Relaxed structures: P-4m2 AlGaAs2(100) [zincblende (110)] on P21/c SrNb2O6(010)

4 cells of AlGaAs2(100) on 1 of SrNb2O6(010), with [010] along [100]; the film is strained by −2.9% and −3.9% in the plane and +2.1% along its normal. The learned potential PET-MAD placed the film on the substrate, for up to three pairs of terminations. DFT then relaxed up to 6 Å on each side of the interface, with the rest of the substrate held and the rest of the film rigid, and the same atoms of each slab alone.

The interface (24 Al, 48 As, 24 Ga, 28 Nb, 84 O and 14 Sr atoms), relaxed in r2SCAN+rVV10:
222
Lattice="7.6884 0 0 0.068 11.0025 0 0 0 57.6" pbc="T T F"
O 0.099 0.201 6.956
O 3.734 0.201 6.961
O 5.832 9.204 7.302
O 0.255 3.302 7.403
O 3.609 3.3 7.391
O 1.987 9.255 7.845
Nb 4.014 9.541 7.953
Nb 7.737 9.536 7.958
Nb 0.029 1.71 8.174
Nb 3.827 1.713 8.171
Sr 5.801 6.055 8.18
O 5.772 1.583 8.282
Sr 1.95 4.874 8.421
O 7.527 7.682 8.746
O 1.931 1.407 8.764
O 4.091 7.686 8.751
O 4.181 10.475 9.481
O 7.539 10.477 9.479
O 4.127 5.146 9.639
O 7.457 5.14 9.648
O 1.95 6.826 10.138
O 4.099 2.285 10.169
O 7.466 2.269 10.178
Nb 3.752 7.103 10.671
Nb 7.729 7.112 10.692
Sr 2.001 10.733 10.735
O 1.949 3.935 10.759
O 5.804 7.087 10.856
Sr 5.778 0.515 11.059
Nb 0.078 3.896 11.065
Nb 4.008 3.913 11.092
O 5.802 4.04 11.684
O 0.438 8.676 11.656
O 3.497 8.668 11.674
O 0.259 5.815 12.105
O 3.66 5.803 12.105
O 0.265 0.287 12.473
O 3.586 0.286 12.467
O 0.396 3.179 12.94
O 3.467 3.17 12.911
O 5.842 9.581 12.899
O 5.764 1.617 13.51
Sr 5.804 5.926 13.497
Nb 0.148 9.415 13.542
Nb 4.077 9.429 13.502
Nb 7.609 1.587 13.848
Nb 3.679 1.573 13.888
Sr 1.952 5.076 13.893
O 1.992 9.386 13.88
O 7.36 7.824 14.45
O 1.915 1.422 14.49
O 4.289 7.832 14.479
O 4.171 10.717 14.922
O 7.491 10.716 14.917
O 4.137 5.216 15.261
O 7.457 5.214 15.266
O 4.255 2.331 15.704
O 7.326 2.322 15.733
O 1.949 6.923 15.693
O 1.958 3.885 16.303
Nb 3.713 7.074 16.295
Nb 7.643 7.088 16.335
Sr 1.986 10.578 16.29
Nb 0.114 3.914 16.641
Sr 5.77 0.425 16.686
Nb 4.043 3.928 16.681
O 5.798 7.118 16.673
O 0.43 8.68 17.243
O 5.808 4.079 17.284
O 3.501 8.671 17.272
O 0.299 5.788 17.71
O 3.62 5.787 17.715
O 0.265 0.287 18.059
O 3.586 0.286 18.054
O 0.396 3.179 18.526
O 3.467 3.17 18.497
O 5.842 9.581 18.486
O 5.764 1.617 19.096
Sr 5.804 5.926 19.083
Nb 0.148 9.415 19.128
Nb 4.077 9.429 19.088
Nb 7.609 1.587 19.435
Nb 3.679 1.573 19.474
Sr 1.952 5.076 19.479
O 1.992 9.386 19.466
O 7.36 7.824 20.036
O 1.915 1.422 20.077
O 4.289 7.832 20.065
O 4.171 10.717 20.509
O 7.491 10.716 20.503
O 4.123 5.235 20.866
O 7.474 5.224 20.88
O 4.255 2.343 21.295
O 7.329 2.34 21.321
O 1.95 6.955 21.312
O 1.965 3.849 21.877
Nb 3.736 7.035 21.857
Nb 7.626 7.048 21.905
Sr 1.974 10.528 21.855
Sr 5.749 0.422 22.232
Nb 0.147 3.899 22.29
Nb 4.017 3.916 22.321
O 5.799 7.059 22.3
O 0.323 8.736 22.733
O 5.798 4.117 22.846
O 3.619 8.722 22.752
O 0.346 5.795 23.327
O 3.586 5.794 23.332
O 0.205 0.382 23.578
O 3.561 0.374 23.577
O 3.571 3.147 24.112
O 0.266 3.162 24.131
O 5.824 9.656 24.139
Sr 5.824 5.859 24.662
O 1.98 9.277 24.713
Nb 3.985 9.293 24.65
Nb 7.732 9.297 24.651
Nb 3.664 1.493 25.007
Nb 7.664 1.501 24.996
O 5.742 1.603 24.991
Sr 1.98 6.456 25.234
O 4.17 7.638 25.307
O 7.489 7.642 25.296
O 1.882 1.5 25.631
O 4.034 10.722 26.11
O 7.632 10.723 26.114
As 5.916 3.71 27.61
As 2.077 3.835 27.619
As 2.02 8.719 27.838
Al 0.074 10.136 27.839
Al 3.97 10.133 27.837
As 5.866 8.693 27.916
Al 0.117 4.889 28.491
Al 4.028 4.902 28.488
As 0.099 0.85 29.696
As 3.907 0.848 29.695
Ga 2.011 2.347 29.75
Ga 5.852 2.287 29.778
Ga 2.041 7.868 30.042
Ga 5.886 7.898 30.116
As 0.109 6.456 30.243
As 3.976 6.459 30.247
As 2.013 3.543 31.945
As 5.857 3.543 31.941
Al 0.151 10.684 31.93
Al 3.968 10.683 31.931
As 2.057 9.228 32.044
Al 0.097 4.972 32.111
Al 3.935 4.971 32.111
As 5.902 9.268 32.083
As 0.081 0.898 34.062
As 3.925 0.898 34.062
Ga 2.007 2.333 34.062
Ga 5.851 2.333 34.062
As 0.115 6.4 34.062
As 3.959 6.4 34.062
Ga 2.041 7.834 34.062
Ga 5.885 7.834 34.062
As 2.018 3.669 36.103
As 5.862 3.669 36.103
Al 0.1 5.088 36.103
Al 3.944 5.088 36.103
As 2.052 9.17 36.103
As 5.896 9.17 36.103
Al 0.134 10.589 36.103
Al 3.978 10.589 36.103
As 0.081 0.898 38.144
As 3.925 0.898 38.144
Ga 2.007 2.333 38.144
Ga 5.851 2.333 38.144
As 0.115 6.4 38.144
As 3.959 6.4 38.144
Ga 2.041 7.834 38.144
Ga 5.885 7.834 38.144
As 2.018 3.669 40.185
As 5.862 3.669 40.185
Al 0.1 5.088 40.185
Al 3.944 5.088 40.185
As 2.052 9.17 40.185
As 5.896 9.17 40.185
Al 0.134 10.589 40.185
Al 3.978 10.589 40.185
As 0.081 0.898 42.226
As 3.925 0.898 42.226
Ga 2.007 2.333 42.226
Ga 5.851 2.333 42.226
As 0.115 6.4 42.226
As 3.959 6.4 42.226
Ga 2.041 7.834 42.226
Ga 5.885 7.834 42.226
As 2.018 3.669 44.267
As 5.862 3.669 44.267
Al 0.1 5.088 44.267
Al 3.944 5.088 44.267
As 2.052 9.17 44.267
As 5.896 9.17 44.267
Al 0.134 10.589 44.267
Al 3.978 10.589 44.267
As 0.077 0.867 46.337
As 3.921 0.867 46.337
Ga 2.002 2.31 46.272
Ga 5.846 2.31 46.272
As 0.111 6.368 46.337
As 3.955 6.368 46.337
Ga 2.036 7.812 46.272
Ga 5.88 7.812 46.272
As 2.016 3.666 48.299
As 5.86 3.666 48.299
As 2.05 9.168 48.299
As 5.894 9.168 48.299
Al 0.096 5.1 48.462
Al 3.941 5.1 48.462
Al 0.131 10.602 48.462
Al 3.975 10.602 48.462
Ga 2.006 1.899 49.917
Ga 5.85 1.899 49.917
Ga 2.04 7.4 49.917
Ga 5.884 7.4 49.917
As 0.082 0.715 50.657
As 3.926 0.715 50.657
As 0.116 6.216 50.657
As 3.96 6.216 50.657

The strained slab of P-4m2 AlGaAs2(100) [zincblende (110)] alone (24 Al, 48 As and 24 Ga atoms), relaxed in r2SCAN+rVV10:
96
Lattice="7.6884 0 0 0.068 11.0025 0 0 0 36" pbc="T T F"
As 1.989 3.445 6.489
As 5.833 3.445 6.489
As 2.023 8.946 6.489
As 5.867 8.946 6.489
Al 0.069 4.66 7.19
Al 3.913 4.66 7.19
Al 0.103 10.161 7.19
Al 3.947 10.161 7.19
Ga 1.976 2.364 8.711
Ga 5.82 2.364 8.711
Ga 2.01 7.865 8.711
Ga 5.854 7.865 8.711
As 0.051 0.911 8.836
As 3.895 0.911 8.836
As 0.085 6.413 8.836
As 3.929 6.413 8.836
As 1.989 3.638 10.828
As 5.834 3.638 10.828
As 2.023 9.14 10.828
As 5.868 9.14 10.828
Al 0.07 5.079 10.878
Al 3.914 5.079 10.878
Al 0.104 10.58 10.878
Al 3.948 10.58 10.878
As 0.053 0.906 12.901
As 3.897 0.906 12.901
Ga 1.979 2.341 12.9
Ga 5.823 2.341 12.9
As 0.087 6.407 12.901
As 3.931 6.407 12.901
Ga 2.013 7.842 12.9
Ga 5.857 7.842 12.9
As 1.99 3.677 14.941
As 5.835 3.677 14.941
Al 0.073 5.096 14.941
Al 3.917 5.096 14.941
As 2.024 9.178 14.941
As 5.869 9.178 14.941
Al 0.107 10.597 14.941
Al 3.951 10.597 14.941
As 0.053 0.906 16.983
As 3.897 0.906 16.983
Ga 1.979 2.341 16.982
Ga 5.823 2.341 16.982
As 0.087 6.407 16.983
As 3.931 6.407 16.983
Ga 2.013 7.842 16.982
Ga 5.857 7.842 16.982
As 1.99 3.677 19.023
As 5.835 3.677 19.023
Al 0.073 5.096 19.023
Al 3.917 5.096 19.023
As 2.024 9.178 19.023
As 5.869 9.178 19.023
Al 0.107 10.597 19.023
Al 3.951 10.597 19.023
As 0.053 0.906 21.064
As 3.897 0.906 21.064
Ga 1.979 2.341 21.064
Ga 5.823 2.341 21.064
As 0.087 6.407 21.064
As 3.931 6.407 21.064
Ga 2.013 7.842 21.064
Ga 5.857 7.842 21.064
As 1.99 3.677 23.105
As 5.835 3.677 23.105
Al 0.073 5.096 23.105
Al 3.917 5.096 23.105
As 2.024 9.178 23.105
As 5.869 9.178 23.105
Al 0.107 10.597 23.105
Al 3.951 10.597 23.105
Ga 1.974 2.318 25.111
Ga 5.818 2.318 25.111
Ga 2.008 7.819 25.111
Ga 5.852 7.819 25.111
As 0.049 0.875 25.175
As 3.893 0.875 25.175
As 0.083 6.376 25.175
As 3.928 6.376 25.175
As 1.988 3.674 27.137
As 5.832 3.674 27.137
As 2.022 9.175 27.137
As 5.867 9.175 27.137
Al 0.069 5.108 27.3
Al 3.913 5.108 27.3
Al 0.103 10.609 27.3
Al 3.947 10.609 27.3
Ga 1.978 1.906 28.755
Ga 5.822 1.906 28.755
Ga 2.012 7.408 28.755
Ga 5.856 7.408 28.755
As 0.054 0.722 29.495
As 3.898 0.722 29.495
As 0.088 6.224 29.495
As 3.932 6.224 29.495

The interface (24 Al, 48 As, 24 Ga, 28 Nb, 84 O and 14 Sr atoms), relaxed in r2SCAN+rVV10:
222
Lattice="7.6884 0 0 0.068 11.0025 0 0 0 57.6" pbc="T T F"
O 0.099 0.201 6.939
O 3.734 0.201 6.944
O 5.832 9.204 7.285
O 0.255 3.302 7.386
O 3.609 3.3 7.374
O 1.987 9.255 7.828
Nb 4.014 9.541 7.936
Nb 7.737 9.536 7.941
Nb 0.029 1.71 8.157
Nb 3.827 1.713 8.154
Sr 5.801 6.055 8.163
O 5.772 1.583 8.265
Sr 1.95 4.874 8.405
O 1.931 1.407 8.747
O 4.091 7.686 8.734
O 7.527 7.682 8.729
O 4.181 10.475 9.464
O 7.539 10.477 9.462
O 4.127 5.146 9.622
O 7.457 5.14 9.631
O 1.95 6.826 10.121
O 4.099 2.285 10.153
O 7.466 2.269 10.161
O 1.949 3.935 10.743
Nb 3.752 7.103 10.654
Nb 7.729 7.112 10.675
Sr 2.001 10.733 10.718
O 5.804 7.087 10.839
Sr 5.778 0.515 11.042
Nb 0.078 3.896 11.048
Nb 4.008 3.913 11.076
O 0.438 8.676 11.639
O 5.802 4.04 11.667
O 3.497 8.668 11.657
O 0.259 5.815 12.088
O 3.66 5.803 12.088
O 0.265 0.287 12.456
O 3.586 0.286 12.451
O 0.396 3.179 12.923
O 3.467 3.17 12.894
O 5.842 9.581 12.883
O 5.764 1.617 13.493
Sr 5.804 5.926 13.48
Nb 0.148 9.415 13.525
Nb 4.077 9.429 13.485
Nb 7.609 1.587 13.831
Nb 3.679 1.573 13.871
Sr 1.952 5.076 13.876
O 1.992 9.386 13.863
O 7.36 7.824 14.433
O 1.915 1.422 14.473
O 4.289 7.832 14.462
O 4.171 10.717 14.905
O 7.491 10.716 14.9
O 4.137 5.216 15.244
O 7.457 5.214 15.249
O 4.255 2.331 15.687
O 7.326 2.322 15.716
O 1.949 6.923 15.676
O 1.958 3.885 16.286
Nb 3.713 7.074 16.278
Nb 7.643 7.088 16.318
Sr 1.986 10.578 16.273
Nb 0.114 3.914 16.624
Sr 5.77 0.425 16.669
Nb 4.043 3.928 16.664
O 5.798 7.118 16.656
O 0.43 8.68 17.226
O 5.808 4.079 17.267
O 3.501 8.671 17.255
O 0.299 5.788 17.693
O 3.62 5.787 17.699
O 0.265 0.287 18.042
O 3.586 0.286 18.037
O 0.396 3.179 18.509
O 3.467 3.17 18.48
O 5.842 9.581 18.469
O 5.764 1.617 19.079
Sr 5.804 5.926 19.066
Nb 0.148 9.415 19.111
Nb 4.077 9.429 19.072
Nb 7.609 1.587 19.418
O 1.992 9.386 19.449
Nb 3.679 1.573 19.457
Sr 1.952 5.076 19.462
O 4.289 7.832 20.049
O 7.36 7.824 20.019
O 1.915 1.422 20.06
O 4.171 10.717 20.492
O 7.491 10.716 20.486
O 4.122 5.235 20.852
O 7.478 5.224 20.865
O 4.256 2.344 21.276
O 7.331 2.341 21.302
O 1.952 6.955 21.294
Nb 3.74 7.044 21.843
Sr 1.975 10.52 21.844
O 1.967 3.851 21.867
Nb 7.634 7.056 21.889
Sr 5.75 0.417 22.209
Nb 0.146 3.9 22.276
Nb 4.017 3.916 22.306
O 5.801 7.061 22.279
O 0.326 8.732 22.723
O 3.621 8.719 22.741
O 5.801 4.122 22.83
O 0.346 5.804 23.316
O 3.591 5.802 23.32
O 0.205 0.39 23.552
O 3.565 0.383 23.552
O 0.269 3.167 24.116
O 3.583 3.154 24.1
O 5.825 9.652 24.112
Sr 5.822 5.889 24.626
O 1.982 9.272 24.693
Nb 3.983 9.313 24.654
Nb 7.724 9.316 24.654
Nb 3.676 1.489 24.991
Nb 7.677 1.495 24.981
O 5.751 1.629 25.014
Sr 1.979 6.484 25.178
O 4.168 7.659 25.332
O 7.49 7.662 25.32
O 1.891 1.53 25.63
O 4.04 10.731 26.068
O 7.636 10.73 26.072
As 5.889 3.793 27.643
As 2.05 3.875 27.646
As 2.023 8.727 27.85
As 5.869 8.696 27.899
Ga 0.081 10.123 27.97
Ga 3.97 10.121 27.968
Ga 0.102 4.959 28.521
Ga 3.988 4.966 28.523
As 0.088 0.91 29.729
As 3.908 0.909 29.728
Al 2.005 2.399 29.732
Al 5.847 2.36 29.753
Al 2.036 7.902 30.071
Al 5.882 7.929 30.12
As 0.105 6.501 30.287
As 3.968 6.504 30.291
As 2.011 3.56 31.945
As 5.856 3.562 31.945
Ga 0.142 10.729 31.944
Ga 3.969 10.728 31.944
Ga 0.094 4.99 32.142
Ga 3.933 4.989 32.142
As 2.053 9.278 32.059
As 5.898 9.306 32.088
As 0.075 0.95 34.07
As 3.919 0.95 34.07
Al 2.001 2.369 34.07
Al 5.845 2.369 34.07
As 0.109 6.452 34.07
As 3.953 6.452 34.07
Al 2.035 7.87 34.07
Al 5.879 7.87 34.07
As 2.016 3.681 36.111
As 5.86 3.681 36.111
Ga 0.098 5.115 36.11
Ga 3.942 5.115 36.11
As 2.05 9.182 36.111
As 5.894 9.182 36.111
Ga 0.132 10.617 36.11
Ga 3.976 10.617 36.11
As 0.075 0.95 38.152
As 3.919 0.95 38.152
Al 2.001 2.369 38.152
Al 5.845 2.369 38.152
As 0.109 6.452 38.152
As 3.953 6.452 38.152
Al 2.035 7.87 38.152
Al 5.879 7.87 38.152
As 2.016 3.681 40.193
As 5.86 3.681 40.193
Ga 0.098 5.115 40.192
Ga 3.942 5.115 40.192
As 2.05 9.182 40.193
As 5.894 9.182 40.193
Ga 0.132 10.617 40.192
Ga 3.976 10.617 40.192
As 0.075 0.95 42.233
As 3.919 0.95 42.233
Al 2.001 2.369 42.233
Al 5.845 2.369 42.233
As 0.109 6.452 42.233
As 3.953 6.452 42.233
Al 2.035 7.87 42.233
Al 5.879 7.87 42.233
As 2.016 3.681 44.275
As 5.86 3.681 44.275
Ga 0.098 5.115 44.274
Ga 3.942 5.115 44.274
As 2.05 9.182 44.275
As 5.894 9.182 44.275
Ga 0.132 10.617 44.274
Ga 3.976 10.617 44.274
As 0.075 0.92 46.336
As 3.919 0.92 46.336
Al 2 2.351 46.293
Al 5.844 2.351 46.293
As 0.109 6.421 46.336
As 3.953 6.421 46.336
Al 2.034 7.852 46.293
Al 5.878 7.852 46.293
As 2.012 3.682 48.326
As 5.856 3.682 48.326
As 2.046 9.183 48.326
As 5.891 9.183 48.326
Ga 0.093 5.132 48.452
Ga 3.937 5.132 48.452
Ga 0.127 10.633 48.452
Ga 3.971 10.633 48.452
Al 2.008 1.925 49.97
Al 5.852 1.925 49.97
Al 2.042 7.427 49.97
Al 5.886 7.427 49.97
As 0.083 0.715 50.671
As 3.927 0.715 50.671
As 0.117 6.216 50.671
As 3.961 6.216 50.671

The strained slab of P-4m2 AlGaAs2(100) [zincblende (110)] alone (24 Al, 48 As and 24 Ga atoms), relaxed in r2SCAN+rVV10:
96
Lattice="7.6884 0 0 0.068 11.0025 0 0 0 36" pbc="T T F"
As 1.999 3.57 6.493
As 5.843 3.569 6.493
As 2.032 9.07 6.493
As 5.877 9.071 6.493
Ga 0.078 4.765 7.227
Ga 3.922 4.765 7.227
Ga 0.112 10.266 7.227
Ga 3.956 10.266 7.227
Al 1.985 2.459 8.695
Al 5.829 2.46 8.695
Al 2.019 7.961 8.695
Al 5.863 7.961 8.695
As 0.06 1.019 8.854
As 3.904 1.019 8.854
As 0.094 6.52 8.854
As 3.938 6.52 8.854
As 1.999 3.725 10.816
As 5.843 3.725 10.816
As 2.033 9.226 10.816
As 5.877 9.226 10.816
Ga 0.079 5.167 10.884
Ga 3.923 5.167 10.884
Ga 0.113 10.668 10.884
Ga 3.957 10.668 10.884
As 0.058 1.017 12.892
As 3.903 1.017 12.892
Al 1.985 2.436 12.892
Al 5.829 2.436 12.892
As 0.092 6.518 12.892
As 3.937 6.518 12.892
Al 2.019 7.937 12.892
Al 5.863 7.937 12.892
As 1.999 3.748 14.933
As 5.843 3.748 14.933
Ga 0.081 5.182 14.933
Ga 3.925 5.182 14.933
As 2.033 9.249 14.933
As 5.877 9.249 14.933
Ga 0.115 10.684 14.933
Ga 3.959 10.684 14.933
As 0.058 1.017 16.974
As 3.903 1.017 16.974
Al 1.985 2.436 16.974
Al 5.829 2.436 16.974
As 0.092 6.518 16.974
As 3.937 6.518 16.974
Al 2.019 7.937 16.974
Al 5.863 7.937 16.974
As 1.999 3.748 19.015
As 5.843 3.748 19.015
Ga 0.081 5.182 19.015
Ga 3.925 5.182 19.015
As 2.033 9.249 19.015
As 5.877 9.249 19.015
Ga 0.115 10.684 19.015
Ga 3.959 10.684 19.015
As 0.058 1.017 21.056
As 3.903 1.017 21.056
Al 1.985 2.436 21.056
Al 5.829 2.436 21.056
As 0.092 6.518 21.056
As 3.937 6.518 21.056
Al 2.019 7.937 21.056
Al 5.863 7.937 21.056
As 1.999 3.748 23.097
As 5.843 3.748 23.097
Ga 0.081 5.182 23.097
Ga 3.925 5.182 23.097
As 2.033 9.249 23.097
As 5.877 9.249 23.097
Ga 0.115 10.684 23.097
Ga 3.959 10.684 23.097
Al 1.983 2.418 25.115
Al 5.828 2.418 25.115
Al 2.018 7.919 25.115
Al 5.862 7.919 25.115
As 0.058 0.987 25.158
As 3.903 0.987 25.158
As 0.092 6.488 25.158
As 3.937 6.488 25.158
As 1.996 3.749 27.148
As 5.84 3.749 27.148
As 2.03 9.25 27.148
As 5.874 9.25 27.148
Ga 0.076 5.199 27.275
Ga 3.92 5.199 27.275
Ga 0.11 10.7 27.275
Ga 3.954 10.7 27.275
Al 1.991 1.992 28.792
Al 5.835 1.992 28.792
Al 2.025 7.494 28.792
Al 5.869 7.494 28.792
As 0.066 0.782 29.493
As 3.91 0.782 29.493
As 0.1 6.283 29.493
As 3.945 6.283 29.493
